Relaxed structures: Pbcm CaNb2O4(010) on I4/mcm SrS2(100)

3 cells of CaNb2O4(010) on 2 of SrS2(100), with [001] along [010]; the film is strained by +4.7% and +0.8% in the plane and −0.8% along its normal. The learned potential PET-MAD placed the film on the substrate, for up to three pairs of terminations. DFT then relaxed up to 6 Å on each side of the interface, with the rest of the substrate held and the rest of the film rigid, and the same atoms of each slab alone.

The interface (24 Ca, 48 Nb, 96 O, 48 S and 24 Sr atoms), relaxed in r2SCAN+rVV10:
240
Lattice="6.1029 0 0 0 15.2707 0 0 0 56" pbc="T T F"
S 0.892 0 6.959
S 5.217 3.818 6.959
S 0.892 7.635 6.959
S 5.217 11.453 6.959
Sr 3.053 1.91 7.855
Sr 3.056 5.727 7.854
Sr 3.053 9.545 7.855
Sr 3.056 13.362 7.854
S 5.442 0 8.389
S 0.667 3.82 8.394
S 5.442 7.636 8.389
S 0.667 11.455 8.394
S 2.351 0.002 10.075
S 3.755 3.818 10.076
S 2.351 7.637 10.075
S 3.755 11.454 10.076
Sr 0.003 1.909 10.773
Sr 0 5.726 10.774
Sr 0.003 9.544 10.773
Sr 0 13.361 10.774
S 3.831 0.003 11.579
S 2.275 3.819 11.579
S 3.831 7.639 11.579
S 2.275 11.455 11.579
S 0.743 0 13.109
S 5.359 3.818 13.109
S 0.743 7.635 13.109
S 5.359 11.453 13.109
Sr 3.051 1.909 13.853
Sr 3.051 5.727 13.853
Sr 3.051 9.544 13.853
Sr 3.051 13.362 13.853
S 5.359 0 14.596
S 0.743 3.818 14.596
S 5.359 7.635 14.596
S 0.743 11.453 14.596
S 2.308 0 16.161
S 3.795 3.818 16.161
S 2.308 7.635 16.161
S 3.795 11.453 16.161
Sr 0 1.909 16.904
Sr 0 5.727 16.904
Sr 0 9.544 16.904
Sr 0 13.362 16.904
S 3.795 0 17.648
S 2.308 3.818 17.648
S 3.795 7.635 17.648
S 2.308 11.453 17.648
S 0.744 15.263 19.136
S 5.334 3.834 19.196
S 5.334 11.416 19.197
S 0.791 7.622 19.264
Sr 3.077 9.554 19.946
Sr 3.018 1.831 20.049
Sr 3.069 5.681 19.96
Sr 3.028 13.421 20.034
S 5.308 15.261 20.595
S 0.707 3.865 20.697
S 5.372 7.62 20.725
S 0.738 11.346 20.664
S 2.52 15.252 22.331
S 3.818 3.873 22.431
S 3.806 11.345 22.403
S 2.435 7.615 22.512
Sr 0.153 13.452 22.81
Sr 0.114 1.724 22.886
Sr 0.036 5.712 22.894
Sr 0.044 9.53 22.886
S 2.168 3.785 23.752
S 2.209 11.438 23.791
S 3.901 7.602 24.07
S 5.69 15.159 24.826
Ca 3.082 15.145 25.687
Ca 3.178 5.079 25.944
Ca 3.195 10.014 25.931
O 1.678 0.722 27.429
O 3.161 3.342 27.409
O 1.658 5.828 27.408
O 4.682 5.829 27.42
O 3.162 8.389 27.432
O 1.67 10.88 27.401
O 4.665 10.887 27.398
O 3.149 13.519 27.396
O 4.604 0.727 27.464
O 0.101 3.315 27.473
O 0.11 8.394 27.471
O 0.108 13.472 27.501
Nb 0.096 1.604 28.638
Nb 3.15 1.595 28.636
Nb 0.11 11.787 28.647
Nb 3.158 11.78 28.623
Nb 1.621 4.119 28.679
Nb 4.695 4.118 28.687
Nb 0.112 6.706 28.657
Nb 3.164 6.69 28.656
Nb 1.63 9.207 28.691
Nb 4.696 9.206 28.693
Nb 1.619 14.293 28.671
Nb 4.686 14.295 28.67
O 0.106 3.29 29.946
O 3.152 3.265 29.912
O 3.162 8.356 29.93
O 3.156 13.438 29.903
O 1.639 0.761 29.971
O 4.661 0.758 29.982
O 1.647 5.849 29.979
O 4.677 5.85 29.983
O 0.113 8.382 29.955
O 1.648 10.94 29.971
O 4.674 10.941 29.97
O 0.103 13.467 29.952
Ca 0.108 4.941 31.541
Ca 0.108 10.032 31.541
Ca 0.108 15.122 31.541
Ca 3.159 1.75 31.647
Ca 3.159 6.841 31.647
Ca 3.159 11.931 31.647
O 1.615 0.839 33.223
O 4.719 0.841 33.218
O 3.163 3.38 33.243
O 1.615 5.929 33.223
O 4.719 5.931 33.218
O 3.163 8.471 33.243
O 1.615 11.019 33.223
O 4.719 11.021 33.218
O 3.163 13.561 33.243
O 0.127 3.415 33.291
O 0.127 8.505 33.291
O 0.127 13.595 33.291
Nb 1.642 2.561 34.541
Nb 4.695 2.56 34.537
Nb 3.173 5.08 34.491
Nb 1.642 7.651 34.541
Nb 4.695 7.651 34.537
Nb 3.173 10.171 34.491
Nb 1.642 12.741 34.541
Nb 4.695 12.741 34.537
Nb 3.173 15.261 34.491
Nb 0.121 5.081 34.587
Nb 0.121 10.171 34.587
Nb 0.121 15.261 34.587
O 0.111 3.38 35.836
O 3.178 3.416 35.788
O 0.111 8.471 35.836
O 3.178 8.506 35.788
O 0.111 13.561 35.836
O 3.178 13.596 35.788
O 1.667 0.843 35.861
O 4.669 0.838 35.856
O 1.667 5.933 35.861
O 4.669 5.928 35.856
O 1.667 11.023 35.861
O 4.669 11.018 35.856
Ca 0.109 1.749 37.432
Ca 0.109 6.839 37.432
Ca 0.109 11.929 37.432
Ca 3.161 4.94 37.538
Ca 3.161 10.03 37.538
Ca 3.161 15.12 37.538
O 1.604 0.757 39.112
O 4.707 0.759 39.116
O 3.158 3.31 39.136
O 1.604 5.847 39.112
O 4.707 5.85 39.116
O 3.158 8.4 39.136
O 1.604 10.937 39.112
O 4.707 10.94 39.116
O 3.158 13.491 39.136
O 0.091 3.276 39.183
O 0.091 8.366 39.183
O 0.091 13.456 39.183
Nb 3.149 1.611 40.383
Nb 1.628 4.13 40.43
Nb 4.679 4.129 40.433
Nb 3.149 6.702 40.383
Nb 1.628 9.22 40.43
Nb 4.679 9.219 40.433
Nb 3.149 11.792 40.383
Nb 1.628 14.31 40.43
Nb 4.679 14.309 40.433
Nb 0.098 1.611 40.48
Nb 0.098 6.701 40.48
Nb 0.098 11.791 40.48
O 1.655 0.763 41.748
O 0.107 3.311 41.727
O 3.146 3.275 41.681
O 1.655 5.853 41.748
O 0.107 8.401 41.727
O 3.146 8.365 41.681
O 1.655 10.944 41.748
O 0.107 13.491 41.727
O 3.146 13.455 41.681
O 4.655 0.757 41.752
O 4.655 5.847 41.752
O 4.655 10.937 41.752
Ca 0.108 4.941 43.325
Ca 0.108 10.032 43.325
Ca 0.108 15.122 43.325
Ca 3.159 1.75 43.431
Ca 3.159 6.841 43.431
Ca 3.159 11.931 43.431
O 1.628 0.838 44.996
O 4.697 0.837 44.995
O 0.112 3.417 45.044
O 3.164 3.418 45.012
O 1.628 5.928 44.996
O 4.697 5.927 44.995
O 0.112 8.507 45.044
O 3.164 8.509 45.012
O 1.628 11.018 44.996
O 4.697 11.017 44.995
O 0.112 13.597 45.044
O 3.164 13.599 45.012
Nb 0.112 0.002 46.334
Nb 1.653 2.576 46.292
Nb 4.676 2.575 46.291
Nb 0.112 5.092 46.334
Nb 3.163 5.075 46.326
Nb 1.653 7.666 46.292
Nb 4.676 7.665 46.291
Nb 0.112 10.183 46.334
Nb 3.163 10.165 46.326
Nb 1.653 12.756 46.292
Nb 4.676 12.756 46.291
Nb 3.163 15.256 46.326
O 3.165 3.381 47.522
O 3.165 8.471 47.522
O 3.165 13.561 47.522
O 1.639 0.858 47.596
O 4.689 0.858 47.594
O 0.111 3.415 47.615
O 1.639 5.948 47.596
O 4.689 5.948 47.594
O 0.111 8.505 47.615
O 1.639 11.038 47.596
O 4.689 11.038 47.594
O 0.111 13.595 47.615
Ca 0.112 1.691 48.922
Ca 0.112 6.781 48.922
Ca 0.112 11.871 48.922

The strained slab of Pbcm CaNb2O4(010) alone (24 Ca, 48 Nb and 96 O atoms), relaxed in r2SCAN+rVV10:
168
Lattice="6.1029 0 0 0 15.2707 0 0 0 36" pbc="T T F"
Ca 3.152 4.94 6.523
Ca 3.152 10.03 6.523
Ca 3.152 15.12 6.523
O 1.653 0.666 7.896
O 4.651 0.666 7.896
O 3.152 3.247 7.885
O 1.653 5.756 7.896
O 4.651 5.756 7.896
O 3.152 8.337 7.884
O 1.653 10.847 7.896
O 4.651 10.847 7.896
O 3.152 13.427 7.884
O 0.101 3.246 7.969
O 0.101 8.336 7.969
O 0.101 13.426 7.969
Nb 3.152 1.541 9.152
Nb 0.101 1.556 9.153
Nb 1.612 4.061 9.191
Nb 4.692 4.061 9.191
Nb 0.101 6.647 9.153
Nb 3.152 6.631 9.152
Nb 1.612 9.151 9.191
Nb 4.692 9.151 9.191
Nb 0.101 11.737 9.153
Nb 3.152 11.721 9.152
Nb 1.612 14.241 9.191
Nb 4.692 14.241 9.191
O 3.152 3.205 10.425
O 3.152 8.296 10.425
O 3.152 13.386 10.425
O 1.636 0.702 10.484
O 4.668 0.702 10.483
O 0.1 3.23 10.463
O 1.636 5.793 10.484
O 4.668 5.793 10.483
O 0.1 8.32 10.463
O 1.636 10.883 10.484
O 4.668 10.883 10.483
O 0.1 13.41 10.463
Ca 0.102 4.885 12.054
Ca 0.102 9.975 12.054
Ca 0.102 15.066 12.054
Ca 3.153 1.694 12.16
Ca 3.153 6.784 12.16
Ca 3.153 11.875 12.16
O 1.609 0.782 13.736
O 4.713 0.784 13.731
O 1.609 5.872 13.736
O 4.713 5.875 13.731
O 1.609 10.963 13.736
O 4.713 10.965 13.731
O 3.157 3.324 13.756
O 0.121 3.359 13.804
O 0.121 8.449 13.804
O 3.157 8.414 13.756
O 0.121 13.539 13.804
O 3.157 13.505 13.756
Nb 4.689 2.504 15.05
Nb 3.167 5.024 15.004
Nb 4.689 7.594 15.05
Nb 3.167 10.114 15.004
Nb 4.689 12.685 15.05
Nb 3.167 15.205 15.004
Nb 1.636 2.505 15.055
Nb 0.115 5.025 15.101
Nb 1.636 7.595 15.055
Nb 0.115 10.115 15.101
Nb 1.636 12.685 15.055
Nb 0.115 15.205 15.101
O 0.105 3.324 16.349
O 3.171 3.36 16.301
O 0.105 8.414 16.349
O 3.171 8.45 16.301
O 0.105 13.505 16.349
O 3.171 13.54 16.301
O 1.661 0.787 16.374
O 4.663 0.781 16.369
O 1.661 5.877 16.374
O 4.663 5.872 16.369
O 1.661 10.967 16.374
O 4.663 10.962 16.369
Ca 0.103 1.693 17.945
Ca 0.103 6.783 17.945
Ca 0.103 11.873 17.945
Ca 3.155 4.884 18.051
Ca 3.155 9.974 18.051
Ca 3.155 15.064 18.051
O 1.598 0.7 19.625
O 4.701 0.703 19.629
O 3.152 3.254 19.649
O 1.598 5.791 19.625
O 4.701 5.794 19.629
O 3.152 8.344 19.649
O 1.598 10.881 19.625
O 4.701 10.884 19.629
O 3.152 13.434 19.649
O 0.085 3.219 19.697
O 0.085 8.31 19.697
O 0.085 13.4 19.697
Nb 3.143 1.555 20.896
Nb 1.622 4.074 20.943
Nb 4.673 4.072 20.947
Nb 3.143 6.645 20.896
Nb 1.622 9.164 20.943
Nb 4.673 9.163 20.947
Nb 3.143 11.736 20.896
Nb 1.622 14.254 20.943
Nb 4.673 14.253 20.947
Nb 0.092 1.555 20.993
Nb 0.092 6.645 20.993
Nb 0.092 11.735 20.993
O 3.14 3.219 22.194
O 0.101 3.254 22.24
O 0.101 8.345 22.24
O 3.14 8.309 22.194
O 0.101 13.435 22.24
O 3.14 13.399 22.194
O 1.649 0.707 22.261
O 4.649 0.701 22.265
O 1.649 5.797 22.261
O 4.649 5.791 22.265
O 1.649 10.887 22.261
O 4.649 10.881 22.265
Ca 0.102 4.885 23.838
Ca 0.102 9.975 23.838
Ca 0.102 15.066 23.838
Ca 3.153 1.694 23.944
Ca 3.153 6.784 23.944
Ca 3.153 11.875 23.944
O 1.622 0.781 25.509
O 4.69 0.78 25.509
O 3.158 3.362 25.525
O 1.622 5.872 25.509
O 4.69 5.871 25.509
O 3.158 8.452 25.525
O 1.622 10.962 25.509
O 4.69 10.961 25.509
O 3.158 13.543 25.525
O 0.106 3.36 25.558
O 0.106 8.451 25.558
O 0.106 13.541 25.558
Nb 1.647 2.519 26.805
Nb 4.67 2.519 26.804
Nb 0.106 5.036 26.847
Nb 3.156 5.019 26.839
Nb 1.647 7.61 26.805
Nb 4.67 7.609 26.804
Nb 0.106 10.126 26.847
Nb 3.156 10.109 26.839
Nb 1.647 12.7 26.805
Nb 4.67 12.7 26.804
Nb 0.106 15.217 26.847
Nb 3.156 15.2 26.839
O 3.159 3.325 28.035
O 3.159 8.415 28.035
O 3.159 13.505 28.035
O 1.633 0.802 28.11
O 4.683 0.802 28.108
O 0.105 3.359 28.128
O 1.633 5.892 28.11
O 4.683 5.892 28.108
O 0.105 8.449 28.128
O 1.633 10.982 28.11
O 4.683 10.982 28.108
O 0.105 13.539 28.128
Ca 0.106 1.635 29.435
Ca 0.106 6.725 29.435
Ca 0.106 11.815 29.435

The interface (24 Ca, 48 Nb, 96 O, 48 S and 24 Sr atoms), relaxed in r2SCAN+rVV10:
240
Lattice="6.1029 0 0 0 15.2707 0 0 0 56" pbc="T T F"
S 0.892 0 6.907
S 5.217 3.818 6.908
S 0.892 7.635 6.907
S 5.217 11.453 6.908
Sr 3.053 1.91 7.804
Sr 3.056 5.727 7.802
Sr 3.053 9.545 7.804
Sr 3.056 13.362 7.802
S 5.442 0 8.338
S 0.667 3.82 8.343
S 5.442 7.636 8.338
S 0.667 11.455 8.343
S 2.351 0.002 10.024
S 3.755 3.818 10.025
S 2.351 7.637 10.024
S 3.755 11.454 10.025
Sr 0.003 1.909 10.721
Sr 0 5.726 10.723
Sr 0.003 9.544 10.721
Sr 0 13.361 10.723
S 3.831 0.003 11.528
S 2.275 3.819 11.527
S 3.831 7.639 11.528
S 2.275 11.455 11.527
S 0.743 0 13.058
S 5.359 3.818 13.058
S 0.743 7.635 13.058
S 5.359 11.453 13.058
Sr 3.051 1.909 13.802
Sr 3.051 5.727 13.802
Sr 3.051 9.544 13.802
Sr 3.051 13.362 13.802
S 5.359 0 14.545
S 0.743 3.818 14.545
S 5.359 7.635 14.545
S 0.743 11.453 14.545
S 2.308 0 16.11
S 3.795 3.818 16.11
S 2.308 7.635 16.11
S 3.795 11.453 16.11
Sr 0 1.909 16.853
Sr 0 5.727 16.853
Sr 0 9.544 16.853
Sr 0 13.362 16.853
S 3.795 0 17.596
S 2.308 3.818 17.596
S 3.795 7.635 17.596
S 2.308 11.453 17.596
S 5.418 3.795 19.092
S 5.327 11.417 19.143
S 0.771 7.625 19.183
S 0.798 15.223 19.209
Sr 3.032 9.486 19.939
Sr 3.04 13.308 19.913
Sr 3.121 1.942 19.958
Sr 3.103 5.621 19.99
S 0.836 3.753 20.56
S 5.359 7.643 20.649
S 5.343 15.173 20.631
S 0.633 11.364 20.713
S 3.776 3.681 22.248
S 2.323 7.543 22.363
S 3.794 11.385 22.404
S 2.391 15.14 22.433
Sr 6.002 1.955 22.795
Sr 5.956 5.518 22.778
Sr 6.095 13.356 22.812
Sr 6.038 9.343 22.997
S 2.047 11.317 23.616
S 3.821 7.523 23.87
S 3.818 15.027 24.017
S 1.056 3.757 24.6
Ca 2.891 2.007 25.683
Ca 2.881 5.59 25.771
Ca 3.132 12.462 25.805
O 3.008 3.826 27.339
O 4.448 6.354 27.347
O 6.054 8.962 27.344
O 1.542 1.322 27.375
O 4.44 1.337 27.365
O 6.029 3.864 27.435
O 1.515 6.368 27.354
O 3.002 8.955 27.402
O 1.58 11.55 27.356
O 4.467 11.533 27.357
O 3.002 14.012 27.398
O 6.052 14.043 27.355
Nb 6.043 2.15 28.549
Nb 6.043 7.237 28.51
Nb 6.066 12.344 28.532
Nb 1.429 4.673 28.622
Nb 4.553 4.677 28.622
Nb 2.996 7.282 28.619
Nb 1.47 9.766 28.555
Nb 4.542 9.761 28.561
Nb 1.457 14.865 28.597
Nb 4.544 14.871 28.593
Nb 2.997 2.174 28.686
Nb 3.007 12.359 28.709
O 6.054 8.893 29.804
O 6.055 13.991 29.835
O 1.437 1.306 29.925
O 4.559 1.307 29.924
O 6.043 3.802 29.878
O 2.993 3.884 29.889
O 1.443 6.412 29.905
O 4.546 6.413 29.903
O 3.002 8.973 29.862
O 1.441 11.48 29.915
O 4.576 11.477 29.915
O 3.003 14.074 29.896
Ca 3.002 0.398 31.472
Ca 3.002 5.488 31.472
Ca 3.002 10.578 31.472
Ca 6.053 2.297 31.578
Ca 6.053 7.387 31.578
Ca 6.053 12.477 31.578
O 1.51 1.387 33.149
O 1.51 6.477 33.149
O 1.51 11.568 33.149
O 4.509 1.385 33.154
O 6.057 3.927 33.174
O 3.021 3.961 33.222
O 4.509 6.475 33.154
O 6.057 9.017 33.174
O 3.021 9.052 33.222
O 4.509 11.565 33.154
O 3.021 14.142 33.222
O 6.057 14.107 33.174
Nb 6.067 0.537 34.422
Nb 6.067 5.627 34.422
Nb 6.067 10.717 34.422
Nb 3.015 0.537 34.519
Nb 1.486 3.107 34.468
Nb 4.536 3.107 34.472
Nb 3.015 5.627 34.519
Nb 1.486 8.197 34.468
Nb 4.536 8.198 34.472
Nb 3.015 10.718 34.519
Nb 1.486 13.287 34.468
Nb 4.536 13.288 34.472
O 6.072 3.963 35.719
O 6.072 9.053 35.719
O 6.072 14.143 35.719
O 1.46 1.384 35.787
O 4.561 1.39 35.792
O 3.005 3.927 35.767
O 1.46 6.474 35.787
O 4.561 6.48 35.792
O 3.005 9.017 35.767
O 1.46 11.564 35.787
O 4.561 11.57 35.792
O 3.005 14.107 35.767
Ca 3.003 2.296 37.363
Ca 3.003 7.386 37.363
Ca 3.003 12.476 37.363
Ca 6.055 0.396 37.469
Ca 6.055 5.486 37.469
Ca 6.055 10.576 37.469
O 1.498 1.306 39.047
O 4.498 1.303 39.043
O 1.498 6.396 39.047
O 4.498 6.393 39.043
O 1.498 11.486 39.047
O 4.498 11.484 39.043
O 2.985 3.822 39.114
O 6.052 3.857 39.067
O 2.985 8.912 39.114
O 6.052 8.947 39.067
O 2.985 14.003 39.114
O 6.052 14.037 39.067
Nb 6.043 2.158 40.314
Nb 6.043 7.248 40.314
Nb 6.043 12.338 40.314
Nb 2.992 2.157 40.411
Nb 1.47 4.675 40.364
Nb 4.522 4.676 40.361
Nb 2.992 7.248 40.411
Nb 1.47 9.765 40.364
Nb 4.522 9.767 40.361
Nb 2.992 12.338 40.411
Nb 1.47 14.856 40.364
Nb 4.522 14.857 40.361
O 6.04 3.821 41.612
O 6.04 8.911 41.612
O 6.04 14.002 41.612
O 1.446 1.303 41.683
O 4.549 1.31 41.679
O 3.001 3.857 41.658
O 1.446 6.394 41.683
O 4.549 6.4 41.679
O 3.001 8.947 41.658
O 1.446 11.484 41.683
O 4.549 11.49 41.679
O 3.001 14.037 41.658
Ca 3.002 0.398 43.256
Ca 3.002 5.488 43.256
Ca 3.002 10.578 43.256
Ca 6.053 2.297 43.362
Ca 6.053 7.387 43.362
Ca 6.053 12.477 43.362
O 1.524 1.397 44.914
O 4.486 1.396 44.914
O 1.524 6.487 44.914
O 4.486 6.487 44.914
O 1.524 11.577 44.914
O 4.486 11.577 44.914
O 6.057 3.891 44.956
O 3.004 3.966 45.012
O 6.057 8.982 44.956
O 3.004 9.057 45.012
O 3.004 14.147 45.012
O 6.057 14.072 44.956
Nb 6.057 0.528 46.135
Nb 6.057 5.618 46.135
Nb 6.057 10.708 46.135
Nb 3.005 0.537 46.311
Nb 1.499 3.104 46.266
Nb 4.512 3.102 46.268
Nb 3.005 5.627 46.311
Nb 1.499 8.194 46.266
Nb 4.512 8.192 46.268
Nb 3.005 10.717 46.311
Nb 1.499 13.285 46.266
Nb 4.512 13.283 46.268
O 1.419 1.361 47.499
O 4.593 1.359 47.5
O 3.004 3.934 47.512
O 6.058 3.98 47.513
O 4.593 6.449 47.5
O 1.419 6.452 47.499
O 3.004 9.024 47.512
O 6.058 9.07 47.513
O 1.419 11.542 47.499
O 4.593 11.539 47.5
O 3.004 14.114 47.512
O 6.058 14.16 47.513
Ca 6.065 0.591 48.978
Ca 6.065 5.681 48.978
Ca 6.065 10.771 48.978

The strained slab of Pbcm CaNb2O4(010) alone (24 Ca, 48 Nb and 96 O atoms), relaxed in r2SCAN+rVV10:
168
Lattice="6.1029 0 0 0 15.2707 0 0 0 36" pbc="T T F"
Ca 3.046 0.312 6.47
Ca 3.046 5.402 6.47
Ca 3.046 10.492 6.47
O 1.569 1.142 7.84
O 4.523 1.142 7.84
O 3.046 3.715 7.844
O 1.569 6.232 7.84
O 4.523 6.232 7.84
O 3.046 8.805 7.845
O 1.569 11.322 7.84
O 4.523 11.322 7.84
O 3.046 13.896 7.844
O 6.097 3.722 7.882
O 6.097 8.812 7.882
O 6.097 13.902 7.882
Nb 6.097 2.007 9.037
Nb 6.097 7.097 9.038
Nb 6.097 12.187 9.037
Nb 3.046 2.034 9.143
Nb 1.491 4.532 9.129
Nb 4.601 4.532 9.129
Nb 3.046 7.124 9.143
Nb 1.491 9.622 9.129
Nb 4.601 9.622 9.129
Nb 3.046 12.214 9.143
Nb 1.491 14.712 9.129
Nb 4.601 14.712 9.129
O 1.492 1.17 10.422
O 4.599 1.171 10.422
O 6.097 3.647 10.366
O 3.045 3.72 10.392
O 1.492 6.261 10.422
O 4.599 6.261 10.422
O 6.097 8.737 10.366
O 3.045 8.811 10.392
O 1.492 11.351 10.422
O 4.599 11.351 10.422
O 6.097 13.828 10.366
O 3.045 13.901 10.392
Ca 3.046 0.245 11.987
Ca 3.046 5.335 11.987
Ca 3.046 10.426 11.987
Ca 6.098 2.145 12.094
Ca 6.098 7.235 12.094
Ca 6.098 12.325 12.094
O 1.555 1.235 13.664
O 4.554 1.233 13.669
O 3.066 3.809 13.737
O 6.101 3.774 13.689
O 1.555 6.325 13.664
O 4.554 6.323 13.669
O 3.066 8.899 13.737
O 6.101 8.865 13.689
O 1.555 11.415 13.664
O 4.554 11.413 13.669
O 3.066 13.989 13.737
O 6.101 13.955 13.689
Nb 0.009 0.384 14.937
Nb 0.009 5.474 14.937
Nb 0.009 10.565 14.937
Nb 3.06 0.385 15.034
Nb 1.531 2.954 14.983
Nb 4.581 2.955 14.988
Nb 3.06 5.475 15.034
Nb 1.531 8.045 14.983
Nb 4.581 8.045 14.988
Nb 3.06 10.565 15.034
Nb 1.531 13.135 14.983
Nb 4.581 13.135 14.988
O 0.013 3.81 16.234
O 0.013 8.9 16.234
O 0.013 13.991 16.234
O 1.505 1.232 16.302
O 4.605 1.237 16.307
O 3.05 3.774 16.282
O 1.505 6.322 16.302
O 4.605 6.327 16.307
O 3.05 8.865 16.282
O 1.505 11.412 16.302
O 4.605 11.418 16.307
O 3.05 13.955 16.282
Ca 3.047 2.143 17.878
Ca 3.047 7.233 17.878
Ca 3.047 12.323 17.878
Ca 6.1 0.244 17.984
Ca 6.1 5.334 17.984
Ca 6.1 10.424 17.984
O 1.543 1.154 19.562
O 4.543 1.151 19.559
O 3.03 3.67 19.63
O 6.096 3.704 19.582
O 1.543 6.244 19.562
O 4.543 6.241 19.559
O 3.03 8.76 19.63
O 6.096 8.794 19.582
O 1.543 11.334 19.562
O 4.543 11.331 19.559
O 3.03 13.85 19.63
O 6.096 13.885 19.582
Nb 6.088 2.005 20.829
Nb 6.088 7.096 20.829
Nb 6.088 12.186 20.829
Nb 3.037 2.005 20.926
Nb 1.515 4.523 20.88
Nb 4.567 4.524 20.876
Nb 3.037 7.095 20.926
Nb 1.515 9.613 20.88
Nb 4.567 9.614 20.876
Nb 3.037 12.185 20.926
Nb 1.515 14.703 20.88
Nb 4.567 14.705 20.876
O 6.085 3.669 22.127
O 6.085 8.759 22.127
O 6.085 13.849 22.127
O 1.491 1.151 22.198
O 4.593 1.157 22.194
O 3.046 3.705 22.173
O 1.491 6.241 22.198
O 4.593 6.247 22.194
O 3.046 8.795 22.173
O 1.491 11.331 22.198
O 4.593 11.338 22.194
O 3.046 13.885 22.173
Ca 3.046 0.245 23.771
Ca 3.046 5.335 23.771
Ca 3.046 10.426 23.771
Ca 6.098 2.145 23.877
Ca 6.098 7.235 23.877
Ca 6.098 12.325 23.877
O 1.568 1.244 25.43
O 4.53 1.244 25.43
O 1.568 6.335 25.43
O 4.53 6.334 25.43
O 1.568 11.425 25.43
O 4.53 11.424 25.43
O 6.101 3.739 25.471
O 3.049 3.814 25.527
O 6.101 8.829 25.471
O 3.049 8.904 25.527
O 6.101 13.92 25.471
O 3.049 13.995 25.527
Nb 6.102 0.376 26.65
Nb 6.102 5.466 26.65
Nb 6.102 10.556 26.65
Nb 3.05 0.384 26.826
Nb 4.557 2.95 26.783
Nb 1.544 2.952 26.782
Nb 3.05 5.474 26.826
Nb 1.544 8.042 26.782
Nb 4.557 8.04 26.783
Nb 3.05 10.565 26.826
Nb 1.544 13.132 26.782
Nb 4.557 13.13 26.783
O 1.464 1.209 28.014
O 4.638 1.206 28.015
O 0 3.828 28.028
O 3.049 3.781 28.027
O 1.464 6.299 28.014
O 4.638 6.296 28.015
O 0 8.918 28.028
O 3.049 8.871 28.027
O 1.464 11.389 28.014
O 4.638 11.387 28.015
O 0 14.008 28.028
O 3.049 13.962 28.027
Ca 0.006 0.438 29.494
Ca 0.006 5.529 29.494
Ca 0.006 10.619 29.494
